Relaxed structures: P42/mnm MoO2(100) on P63/mmc Co(10-10)

3 cells of MoO2(100) on 4 of Co(10-10), with [010] along [1-210]; the film is strained by +0.4% and −1.4% in the plane and +0.1% along its normal. The learned potential PET-MAD placed the film on the substrate, for up to three pairs of terminations. DFT then relaxed up to 6 Å on each side of the interface, with the rest of the substrate held and the rest of the film rigid, and the same atoms of each slab alone.

The interface (48 Co, 15 Mo and 30 O atoms), relaxed in r2SCAN+rVV10:
93
Lattice="4.9325 0 0 0 8.0053 0 0 0 38.4" pbc="T T F"
Co 1.233 3.002 6.876
Co 3.699 3.002 6.876
Co 1.233 7.005 6.876
Co 3.699 7.005 6.876
Co 0 1.001 7.588
Co 2.466 1.001 7.588
Co 0 5.003 7.588
Co 2.466 5.003 7.588
Co 0 3.002 9.011
Co 2.466 3.002 9.011
Co 0 7.005 9.011
Co 2.466 7.005 9.011
Co 1.233 1.001 9.723
Co 3.699 1.001 9.723
Co 1.233 5.003 9.723
Co 3.699 5.003 9.723
Co 1.233 3.002 11.147
Co 3.699 3.002 11.147
Co 1.233 7.005 11.147
Co 3.699 7.005 11.147
Co 0 1.001 11.859
Co 2.466 1.001 11.859
Co 0 5.003 11.859
Co 2.466 5.003 11.859
Co 2.464 3.002 13.254
Co 4.928 3.002 13.257
Co 2.458 7.005 13.281
Co 4.928 7.005 13.288
Co 1.233 0.995 14
Co 3.696 1.002 14.005
Co 1.233 5.01 14
Co 3.696 5.003 14.005
Co 1.216 3.002 15.353
Co 3.686 3.002 15.393
Co 3.688 7.005 15.424
Co 1.227 7.005 15.45
Co 0 0.983 16.122
Co 0 5.022 16.122
Co 2.442 0.952 16.172
Co 2.442 5.053 16.172
Co 2.421 3.002 17.408
Co 0.041 3.002 17.486
Co 4.856 7.005 17.63
Co 2.454 7.005 17.659
Co 3.753 1.17 18.206
Co 3.753 4.835 18.205
Co 1.192 1.019 18.312
Co 1.192 4.986 18.312
O 2.502 1.613 19.588
O 2.503 4.391 19.588
O 2.372 7.005 19.627
Mo 3.808 3.002 20.273
Mo 3.755 0.199 20.469
Mo 3.756 5.806 20.469
O 4.925 1.681 21.354
O 4.925 4.323 21.353
O 0.066 7.005 21.44
O 2.553 3.002 21.82
O 2.462 0.34 21.933
O 2.462 5.665 21.932
Mo 1.335 1.771 22.816
Mo 1.335 4.234 22.817
Mo 1.354 7.005 22.905
O 0.254 0.355 23.902
O 0.206 3.002 23.926
O 0.254 5.649 23.903
O 2.691 1.683 24.268
O 2.691 4.322 24.268
O 2.699 7.005 24.298
Mo 3.791 0.334 25.3
Mo 3.791 3.003 25.3
Mo 3.791 5.671 25.3
O 4.853 1.668 26.414
O 4.853 4.336 26.414
O 4.853 7.005 26.414
O 2.394 0.332 26.701
O 2.394 3 26.701
O 2.394 5.669 26.701
Mo 1.306 1.666 27.725
Mo 1.306 4.334 27.725
Mo 1.306 7.003 27.725
O 0.255 0.333 28.911
O 0.255 3.001 28.911
O 0.255 5.67 28.911
O 2.642 1.67 29.274
O 2.642 4.338 29.274
O 2.642 7.007 29.274
Mo 3.808 0.335 30.149
Mo 3.808 3.003 30.149
Mo 3.808 5.671 30.149
O 3.966 1.669 31.505
O 3.966 4.338 31.505
O 3.966 7.006 31.505

The strained slab of P42/mnm MoO2(100) alone (15 Mo and 30 O atoms), relaxed in r2SCAN+rVV10:
45
Lattice="4.9325 0 0 0 8.0053 0 0 0 25.6" pbc="T T F"
O 3.479 1.666 6.624
O 3.478 4.335 6.626
O 3.479 7.004 6.624
Mo 3.778 0.332 7.976
Mo 3.778 2.999 7.976
Mo 3.778 5.67 7.976
O 0.097 1.666 8.733
O 0.096 4.335 8.733
O 0.098 7.004 8.733
O 2.435 0.333 9.208
O 2.434 3.001 9.208
O 2.434 5.67 9.208
Mo 1.331 1.667 10.375
Mo 1.331 4.335 10.375
Mo 1.331 7.004 10.375
O 0.199 0.332 11.373
O 0.199 3.001 11.373
O 0.199 5.669 11.373
O 2.673 1.666 11.718
O 2.673 4.335 11.718
O 2.673 7.003 11.718
Mo 3.778 0.333 12.796
Mo 3.778 3.001 12.796
Mo 3.778 5.67 12.796
O 4.84 1.666 13.91
O 4.84 4.335 13.91
O 4.84 7.003 13.91
O 2.382 0.33 14.197
O 2.382 2.999 14.197
O 2.382 5.667 14.197
Mo 1.293 1.664 15.221
Mo 1.293 4.333 15.221
Mo 1.293 7.001 15.221
O 0.242 0.331 16.407
O 0.242 3 16.407
O 0.242 5.668 16.407
O 2.629 1.669 16.77
O 2.629 4.337 16.77
O 2.629 7.005 16.77
Mo 3.795 0.333 17.645
Mo 3.795 3.001 17.645
Mo 3.795 5.67 17.645
O 3.953 1.667 19
O 3.953 4.336 19
O 3.953 7.004 19
